Relaxed surfaces of Cd12S13Se2Na2 (P1)

Miller indices refer to the conventional cell with roughly a = 4.1 Å, b = 4.1 Å, c = 42.4 Å, alpha = 87.4°, beta = 92.3°, gamma = 90.0°. A slab's termination, or an adsorbate's site, needn't be the most stable one. Unless it was free, the lattice is the bulk crystal's, which may come from another functional.

A (001) slab (12 Cd, 2 Na, 13 S and 2 Se atoms), relaxed in r2SCAN+rVV10 with the first 21 atoms held:
29
Lattice="4.1168 0 0 -0.0021 4.1211 0 0 0 54.4013" pbc="T T F"
S 0.561 1.663 12.471
Cd 2.62 1.759 13.948
S 2.613 3.812 15.419
Cd 0.555 3.802 16.893
S 0.556 1.742 18.364
Cd 2.615 1.743 19.838
S 2.614 3.804 21.309
Cd 0.555 3.804 22.782
S 0.557 1.743 24.253
Cd 2.615 1.744 25.727
S 2.614 3.804 27.198
Cd 0.556 3.804 28.672
S 0.557 1.744 30.143
Cd 2.616 1.744 31.616
S 2.615 3.805 33.087
Cd 0.557 3.805 34.561
S 0.557 1.744 36.032
Cd 2.615 1.745 37.506
S 2.625 3.805 38.977
Cd 0.574 3.801 40.45
S 0.481 1.741 41.925
Na 0.563 1.669 7.446
S 2.62 3.704 7.443
Se 2.619 0.428 9.523
Cd 0.558 3.648 10.958
Cd 2.464 1.741 43.439
Se 3.361 3.801 44.874
Na 0.483 1.739 46.951
S 2.515 3.8 46.954
